Relaxed structures from a DFT study of Cu on Ga's site at the Ga core of the 30° Shockley partial in GaAs (F-43m)

They can include metastable forms and reference structures, such as a clean host or a free molecule. Learned potentials proposed many of the starting structures, and made any amorphous part.

The host after the guest has left (288 As and 288 Ga atoms), relaxed in r2SCAN:
576
Lattice="21.4436 -19.6645 0.9696 20.3312 19.6645 -0.8532 0 0 16.0337" pbc="T T T"
As 12.494 9.395 -0.36
Ga 28.729 10.236 -0.278
As 17.192 6.127 -0.186
Ga 26.451 6.96 -0.192
As 19.487 9.396 -0.165
As 26.428 9.404 -0.2
Ga 14.825 10.207 -0.24
Ga 21.803 10.215 -0.154
As 14.85 12.673 -0.218
As 21.91 2.854 -0.065
Ga 17.247 3.671 -0.12
Ga 24.206 3.678 -0.083
As 24.152 6.129 -0.143
Ga 19.508 6.941 -0.149
As 21.81 12.669 -0.122
Ga 17.183 13.482 -0.135
Ga 24.124 13.493 -0.143
As 17.242 15.941 -0.052
As 24.156 15.944 -0.071
Ga 15.156 0.388 0.041
Ga 19.576 16.776 -0.021
As 12.893 -0.44 0.068
Ga 22.043 0.403 0.056
Ga 12.954 -2.892 0.266
Ga 26.842 -2.87 0.261
As 29.297 -6.945 0.406
As 31.655 -3.592 0.404
Ga 10.731 -6.249 0.472
Ga 31.623 -6.084 0.499
As 10.717 -3.846 0.474
As 8.401 -6.999 0.607
Ga 6.131 -2.872 0.74
Ga 34.037 -2.859 0.823
As 6.211 -0.411 0.929
Ga 32.254 0.66 0.862
Ga 3.955 0.418 0.971
As 41.184 -0.424 1.105
As 34.375 -0.435 1.215
Ga 38.907 0.418 1.156
As 4.227 2.873 1.209
Ga 6.596 3.659 1.289
As 6.642 6.127 1.378
Ga 34.519 3.776 1.45
As 34.545 6.206 1.518
As 32.239 2.986 1.631
Ga 8.987 6.912 1.552
Ga 11.326 10.236 1.617
As 11.414 2.788 1.676
As 13.685 6.116 1.718
Ga 29.897 7.029 1.706
As 29.893 9.456 1.717
Ga 13.726 3.651 1.789
Ga 27.662 3.701 1.832
As 27.617 6.151 1.805
Ga 16.009 6.935 1.801
As 15.998 9.396 1.778
As 22.96 9.395 1.848
Ga 18.322 10.209 1.836
Ga 25.268 10.216 1.814
As 25.266 12.661 1.845
As 9.508 -0.612 1.935
As 18.433 2.855 1.908
As 25.377 2.861 1.927
Ga 20.737 3.673 1.926
As 20.677 6.126 1.864
Ga 22.985 6.945 1.859
As 18.34 12.666 1.868
Ga 20.662 13.488 1.892
As 30.258 -0.348 1.987
As 20.71 15.943 1.972
Ga 23.032 16.778 1.959
As 16.294 -0.418 2.081
As 23.215 -0.42 2.08
Ga 11.699 0.354 2.05
Ga 18.583 0.405 2.056
Ga 25.501 0.41 2.064
As 18.729 -16.784 2.194
Ga 21.05 -15.955 2.172
As 21.113 -13.5 2.249
As 21.046 -3.685 2.195
Ga 16.404 -2.869 2.204
Ga 23.353 -2.872 2.204
Ga 16.518 -12.651 2.299
Ga 23.438 -12.684 2.265
As 16.512 -10.208 2.328
As 23.457 -10.225 2.292
Ga 18.822 -9.397 2.288
Ga 25.784 -9.415 2.34
As 25.778 -6.953 2.312
As 18.796 -6.949 2.271
Ga 14.161 -6.145 2.337
Ga 21.105 -6.136 2.26
As 14.113 -3.698 2.276
As 28.075 -3.667 2.291
Ga 30.392 -2.792 2.318
Ga 28.104 -6.134 2.381
As 30.449 -10.271 2.484
Ga 11.883 -9.426 2.459
As 11.871 -6.997 2.48
As 32.79 -6.946 2.539
Ga 9.553 -2.962 2.461
Ga 7.241 -6.186 2.63
As 7.252 -3.753 2.697
Ga 35.133 -6.174 2.751
As 35.189 -3.711 2.831
Ga 37.54 -2.891 2.93
Ga 7.53 0.379 2.931
As 2.822 -0.422 2.967
Ga 0.551 0.42 3.02
As 37.756 -0.429 3.153
Ga 35.504 0.461 3.196
As 7.787 2.826 3.3
As 35.626 2.911 3.432
Ga 33.39 7 3.542
Ga 10.165 3.577 3.604
Ga 31.07 3.776 3.635
As 10.162 6.067 3.588
As 12.494 9.396 3.648
As 31.078 6.208 3.674
Ga 12.489 6.917 3.695
Ga 28.732 10.248 3.734
As 14.93 2.844 3.835
As 17.188 6.125 3.823
Ga 26.452 6.961 3.811
As 19.487 9.396 3.845
As 26.431 9.407 3.808
Ga 14.825 10.204 3.772
As 14.85 12.669 3.796
Ga 29.014 0.458 3.95
As 21.915 2.855 3.942
As 28.82 2.897 3.852
Ga 17.243 3.668 3.889
Ga 24.21 3.683 3.918
As 24.153 6.132 3.865
Ga 19.505 6.941 3.86
Ga 21.803 10.215 3.855
As 21.814 12.67 3.888
Ga 17.182 13.481 3.874
Ga 24.129 13.495 3.865
As 24.169 15.947 3.939
As 17.238 15.94 3.958
Ga 19.573 16.773 3.991
As 12.805 -0.442 4.113
As 19.763 -0.417 4.07
As 26.727 -0.413 4.065
Ga 15.094 0.393 4.061
Ga 22.051 0.405 4.064
As 22.188 -16.783 4.168
Ga 24.526 -15.961 4.187
Ga 17.608 -15.941 4.218
As 17.576 -3.688 4.211
As 24.549 -3.683 4.227
Ga 19.875 -2.868 4.186
As 17.652 -13.489 4.29
As 24.59 -13.503 4.27
Ga 19.968 -12.673 4.261
Ga 26.928 -12.701 4.34
As 19.977 -10.219 4.289
Ga 15.354 -9.402 4.343
Ga 22.295 -9.406 4.292
As 15.329 -6.958 4.331
As 22.278 -6.95 4.272
Ga 17.632 -6.137 4.275
Ga 24.598 -6.142 4.299
Ga 12.944 -2.889 4.278
Ga 26.867 -2.867 4.258
As 13.051 -10.235 4.432
As 26.952 -10.234 4.357
As 29.293 -6.947 4.414
As 31.636 -3.606 4.405
Ga 29.286 -9.427 4.462
Ga 10.699 -6.162 4.485
Ga 31.621 -6.1 4.507
As 10.663 -3.721 4.49
As 8.394 -6.982 4.619
Ga 6.16 -2.897 4.745
Ga 33.998 -2.898 4.821
As 6.304 -0.435 4.901
Ga 4.021 0.411 4.968
As 41.166 -0.427 5.124
As 34.286 -0.428 5.15
Ga 38.896 0.423 5.172
As 4.239 2.87 5.214
Ga 6.603 3.664 5.291
As 6.645 6.13 5.382
Ga 34.551 3.79 5.469
As 34.543 6.215 5.534
Ga 32.221 0.668 5.585
Ga 8.99 6.91 5.56
Ga 11.326 10.233 5.626
As 11.394 2.79 5.683
As 32.231 3.047 5.668
As 13.68 6.11 5.728
Ga 29.91 7 5.694
As 29.899 9.434 5.713
Ga 13.719 3.642 5.802
As 27.619 6.152 5.811
Ga 16.005 6.932 5.812
As 15.996 9.394 5.79
Ga 18.32 10.209 5.845
Ga 25.267 10.213 5.821
As 18.434 2.855 5.914
As 25.375 2.859 5.931
Ga 20.737 3.674 5.93
Ga 27.652 3.708 5.851
As 20.677 6.126 5.871
Ga 22.984 6.945 5.866
As 22.959 9.394 5.855
As 18.339 12.667 5.878
As 25.264 12.657 5.856
Ga 20.662 13.489 5.901
Ga 18.586 0.405 6.048
Ga 25.535 0.411 6.049
As 20.711 15.944 5.98
Ga 23.034 16.782 5.965
As 16.304 -0.422 6.063
As 23.238 -0.418 6.078
As 30.143 -0.408 6.062
Ga 11.589 0.356 6.093
As 18.729 -16.781 6.207
Ga 21.052 -15.952 6.184
As 21.051 -3.683 6.203
Ga 16.404 -2.872 6.204
Ga 23.361 -2.87 6.209
As 21.112 -13.497 6.259
Ga 23.437 -12.681 6.274
Ga 16.523 -12.65 6.309
As 16.512 -10.207 6.339
As 23.456 -10.223 6.3
Ga 18.824 -9.396 6.297
Ga 25.784 -9.418 6.35
As 25.776 -6.955 6.321
As 18.797 -6.947 6.282
Ga 14.162 -6.151 6.338
Ga 21.108 -6.135 6.268
As 14.115 -3.705 6.277
As 28.069 -3.676 6.306
Ga 11.884 -9.435 6.444
As 11.872 -7.006 6.449
Ga 28.103 -6.145 6.393
Ga 30.404 -2.869 6.36
As 30.449 -10.271 6.493
As 32.787 -6.949 6.549
Ga 7.238 -6.191 6.648
Ga 9.539 -2.971 6.56
As 7.24 -3.76 6.727
Ga 35.128 -6.171 6.759
As 35.174 -3.7 6.839
Ga 37.53 -2.895 6.936
As 9.572 -0.607 7.024
As 2.831 -0.418 6.955
Ga 0.552 0.418 7.019
Ga 7.395 0.393 6.963
As 37.704 -0.427 7.149
Ga 35.448 0.471 7.204
As 7.765 2.829 7.308
As 35.62 2.912 7.455
Ga 10.156 3.569 7.62
As 10.157 6.062 7.6
Ga 33.389 7.014 7.562
Ga 31.036 3.804 7.702
As 31.072 6.227 7.693
Ga 12.485 6.915 7.704
As 12.492 9.396 7.658
Ga 28.732 10.228 7.735
As 14.94 2.84 7.843
As 17.191 6.126 7.831
Ga 26.45 6.959 7.821
As 26.428 9.402 7.815
Ga 14.822 10.21 7.781
As 14.845 12.68 7.807
As 21.91 2.853 7.947
As 28.799 2.899 7.874
Ga 17.247 3.671 7.896
Ga 24.204 3.679 7.927
As 24.151 6.129 7.871
Ga 19.507 6.94 7.868
As 19.488 9.395 7.852
Ga 21.803 10.213 7.863
As 21.811 12.667 7.895
Ga 17.179 13.487 7.882
Ga 24.125 13.491 7.874
As 24.159 15.942 7.947
Ga 28.952 0.465 8.042
As 17.232 15.948 7.967
Ga 19.569 16.778 7.997
As 12.896 -0.441 8.085
As 19.75 -0.416 8.072
As 26.689 -0.423 8.087
Ga 15.157 0.389 8.058
Ga 22.045 0.402 8.059
As 22.189 -16.785 8.177
Ga 24.529 -15.963 8.194
Ga 17.611 -15.942 8.231
As 17.57 -3.685 8.219
As 24.545 -3.687 8.236
Ga 19.87 -2.867 8.191
As 17.648 -13.491 8.302
As 24.59 -13.504 8.276
Ga 19.966 -12.675 8.272
Ga 26.929 -12.707 8.349
As 19.976 -10.221 8.298
Ga 22.294 -9.408 8.301
As 15.322 -6.955 8.341
As 22.276 -6.953 8.281
Ga 17.627 -6.135 8.283
Ga 24.596 -6.145 8.31
Ga 12.953 -2.894 8.283
Ga 26.863 -2.877 8.278
As 13.04 -10.217 8.443
As 26.951 -10.239 8.367
Ga 15.349 -9.399 8.353
As 29.29 -6.952 8.427
As 31.636 -3.624 8.442
Ga 29.284 -9.432 8.472
Ga 10.731 -6.255 8.488
Ga 31.62 -6.117 8.525
As 10.718 -3.85 8.492
As 8.402 -7.005 8.622
Ga 6.132 -2.872 8.758
Ga 33.995 -2.891 8.843
As 6.212 -0.412 8.947
Ga 3.958 0.42 8.989
As 41.146 -0.42 9.124
As 34.253 -0.421 9.181
Ga 38.856 0.422 9.185
As 4.229 2.874 9.227
Ga 6.598 3.66 9.306
As 6.642 6.127 9.395
Ga 34.539 3.786 9.498
As 34.537 6.212 9.547
Ga 8.987 6.911 9.569
Ga 11.326 10.231 9.638
Ga 32.191 0.67 9.673
As 11.415 2.789 9.693
As 32.217 3.05 9.704
As 13.685 6.116 9.735
Ga 29.902 7.008 9.721
As 29.896 9.44 9.725
Ga 13.728 3.652 9.806
As 27.612 6.156 9.822
Ga 16.009 6.935 9.818
As 15.998 9.396 9.795
Ga 25.268 10.213 9.83
As 18.433 2.854 9.923
As 25.362 2.859 9.94
Ga 20.738 3.672 9.94
Ga 27.636 3.714 9.884
As 20.678 6.124 9.88
Ga 22.985 6.943 9.875
As 22.96 9.393 9.863
Ga 18.322 10.209 9.852
As 18.34 12.667 9.882
As 25.267 12.658 9.861
Ga 20.662 13.488 9.907
As 9.516 -0.615 9.974
As 20.71 15.943 9.984
Ga 23.032 16.778 9.972
As 16.296 -0.42 10.095
As 23.208 -0.424 10.079
As 30.115 -0.417 10.093
Ga 11.706 0.355 10.066
Ga 18.584 0.403 10.068
Ga 25.491 0.409 10.063
As 18.72 -16.784 10.222
Ga 21.047 -15.956 10.193
As 21.044 -3.687 10.208
Ga 16.404 -2.87 10.219
Ga 23.352 -2.874 10.217
As 21.108 -13.501 10.268
Ga 16.518 -12.653 10.323
Ga 23.435 -12.687 10.283
As 16.509 -10.21 10.347
As 23.454 -10.228 10.309
Ga 18.821 -9.399 10.305
As 18.794 -6.951 10.287
As 25.772 -6.959 10.332
Ga 21.104 -6.139 10.276
As 14.114 -3.702 10.292
As 28.06 -3.681 10.324
Ga 25.781 -9.421 10.358
Ga 14.16 -6.149 10.354
Ga 28.098 -6.149 10.407
Ga 30.394 -2.877 10.392
As 30.448 -10.272 10.503
Ga 11.883 -9.434 10.476
As 11.871 -7.005 10.495
Ga 9.556 -2.967 10.478
As 32.787 -6.951 10.566
Ga 7.241 -6.187 10.643
As 7.253 -3.755 10.713
Ga 35.123 -6.156 10.773
As 35.162 -3.684 10.866
Ga 37.519 -2.885 10.947
Ga 7.53 0.379 10.946
As 2.818 -0.422 10.977
Ga 0.546 0.42 11.026
As 37.663 -0.418 11.168
Ga 35.383 0.466 11.297
As 7.788 2.825 11.316
As 35.601 2.914 11.487
Ga 10.166 3.577 11.621
As 10.163 6.067 11.606
Ga 33.381 6.995 11.583
As 31.063 6.217 11.706
Ga 12.49 6.916 11.713
As 12.495 9.395 11.667
Ga 28.732 10.248 11.742
Ga 31.034 3.789 11.757
As 17.19 6.124 11.839
Ga 26.45 6.962 11.837
As 26.431 9.407 11.825
Ga 14.824 10.208 11.786
As 14.849 12.675 11.809
As 14.932 2.843 11.851
As 28.788 2.894 11.883
Ga 17.246 3.667 11.906
Ga 24.207 3.681 11.944
As 24.151 6.131 11.881
Ga 19.506 6.94 11.876
As 19.488 9.395 11.86
Ga 21.804 10.215 11.871
As 21.814 12.669 11.903
Ga 17.182 13.484 11.886
Ga 24.13 13.494 11.881
As 21.913 2.854 11.958
As 17.238 15.942 11.964
As 24.169 15.947 11.953
Ga 19.571 16.774 12
As 12.811 -0.443 12.129
As 19.76 -0.419 12.081
As 26.643 -0.424 12.083
Ga 15.1 0.393 12.078
Ga 22.047 0.403 12.073
Ga 28.902 0.455 12.051
As 22.187 -16.785 12.184
Ga 24.526 -15.961 12.204
Ga 17.591 -15.945 12.246
As 17.575 -3.69 12.226
As 24.531 -3.693 12.245
Ga 19.873 -2.87 12.201
As 17.643 -13.493 12.314
As 24.589 -13.504 12.287
Ga 19.961 -12.678 12.281
As 19.971 -10.224 12.307
Ga 22.289 -9.412 12.309
As 15.327 -6.96 12.348
As 22.27 -6.957 12.289
Ga 17.63 -6.139 12.292
Ga 24.588 -6.15 12.319
Ga 12.946 -2.889 12.294
Ga 26.844 -2.874 12.289
Ga 26.927 -12.702 12.357
As 26.951 -10.236 12.375
Ga 15.35 -9.404 12.363
As 29.291 -6.951 12.438
As 13.048 -10.239 12.454
Ga 29.284 -9.43 12.482
Ga 10.7 -6.165 12.499
Ga 31.619 -6.101 12.536
As 10.665 -3.724 12.506
As 31.643 -3.612 12.46
As 8.394 -6.983 12.629
Ga 6.16 -2.898 12.76
Ga 34 -2.813 12.874
As 6.304 -0.436 12.913
Ga 4.021 0.41 12.979
As 41.159 -0.425 13.119
Ga 38.886 0.421 13.167
As 4.24 2.869 13.229
As 34.138 -0.36 13.262
Ga 6.603 3.665 13.307
As 6.645 6.131 13.398
Ga 34.487 3.769 13.533
As 34.532 6.201 13.567
Ga 8.99 6.911 13.577
Ga 11.327 10.236 13.645
As 11.396 2.791 13.7
As 32.188 3.008 13.719
As 13.681 6.109 13.746
Ga 29.894 7.027 13.719
As 29.892 9.454 13.727
Ga 13.721 3.641 13.82
As 27.614 6.15 13.833
Ga 16.006 6.932 13.827
As 15.997 9.394 13.802
Ga 25.267 10.214 13.839
As 18.435 2.855 13.931
Ga 20.739 3.673 13.95
Ga 27.655 3.701 13.911
As 20.678 6.125 13.889
Ga 22.986 6.943 13.886
As 22.96 9.393 13.873
Ga 18.321 10.209 13.86
As 18.339 12.668 13.891
As 25.264 12.658 13.872
Ga 20.662 13.49 13.915
As 30.033 -0.413 14.037
As 25.37 2.86 13.955
As 20.71 15.945 13.991
Ga 23.033 16.782 13.978
As 16.308 -0.422 14.081
As 23.205 -0.423 14.097
Ga 11.592 0.358 14.106
Ga 18.591 0.405 14.066
Ga 25.49 0.409 14.08
As 18.724 -16.785 14.224
Ga 21.045 -15.955 14.198
As 21.042 -3.687 14.22
Ga 16.406 -2.872 14.221
Ga 23.349 -2.874 14.229
As 21.109 -13.501 14.275
Ga 16.508 -12.656 14.335
Ga 23.433 -12.685 14.291
As 23.452 -10.229 14.317
Ga 18.818 -9.4 14.316
As 18.792 -6.951 14.299
As 25.766 -6.964 14.34
Ga 21.102 -6.139 14.286
As 14.117 -3.703 14.294
As 28.044 -3.69 14.328
As 16.508 -10.212 14.359
Ga 25.778 -9.424 14.367
Ga 28.089 -6.15 14.414
Ga 14.163 -6.148 14.356
Ga 30.357 -2.837 14.374
Ga 32.159 0.665 14.399
As 30.451 -10.271 14.511
Ga 11.882 -9.43 14.464
As 11.872 -7.002 14.467
As 32.792 -6.947 14.57
Ga 9.539 -2.971 14.574
Ga 7.239 -6.192 14.662
As 7.24 -3.76 14.743
Ga 35.132 -6.16 14.772
As 35.189 -3.696 14.851
Ga 37.546 -2.893 14.95
As 9.572 -0.605 15.035
As 2.832 -0.418 14.963
Ga 0.553 0.419 15.021
Ga 7.394 0.394 14.975
As 37.773 -0.437 15.159
Ga 35.502 0.379 15.228
As 7.764 2.829 15.325
As 35.621 2.86 15.47
Ga 10.156 3.568 15.637
As 10.158 6.061 15.617
Ga 33.377 7.027 15.584
Ga 31.076 3.869 15.73
As 31.052 6.279 15.714
Ga 12.486 6.915 15.721
As 14.94 2.839 15.86
As 28.841 2.873 15.888
As 19.749 -0.415 16.097
As 26.635 -0.422 16.109
Ga 28.91 0.397 16.055
As 22.19 -16.785 16.188
Ga 17.585 -15.953 16.246
Ga 24.529 -15.963 16.208
As 17.569 -3.683 16.237
Ga 19.87 -2.866 16.212
As 17.648 -13.499 16.318
As 24.591 -13.504 16.292
Ga 19.962 -12.679 16.288
As 19.973 -10.225 16.315
Ga 22.29 -9.412 16.318
As 22.271 -6.958 16.298
Ga 17.628 -6.132 16.301
Ga 24.588 -6.149 16.327
As 24.531 -3.695 16.254
Ga 26.93 -12.705 16.365
As 26.954 -10.236 16.383
Ga 15.35 -9.393 16.371
As 15.324 -6.95 16.359
As 13.042 -10.205 16.462
Ga 29.287 -9.424 16.488
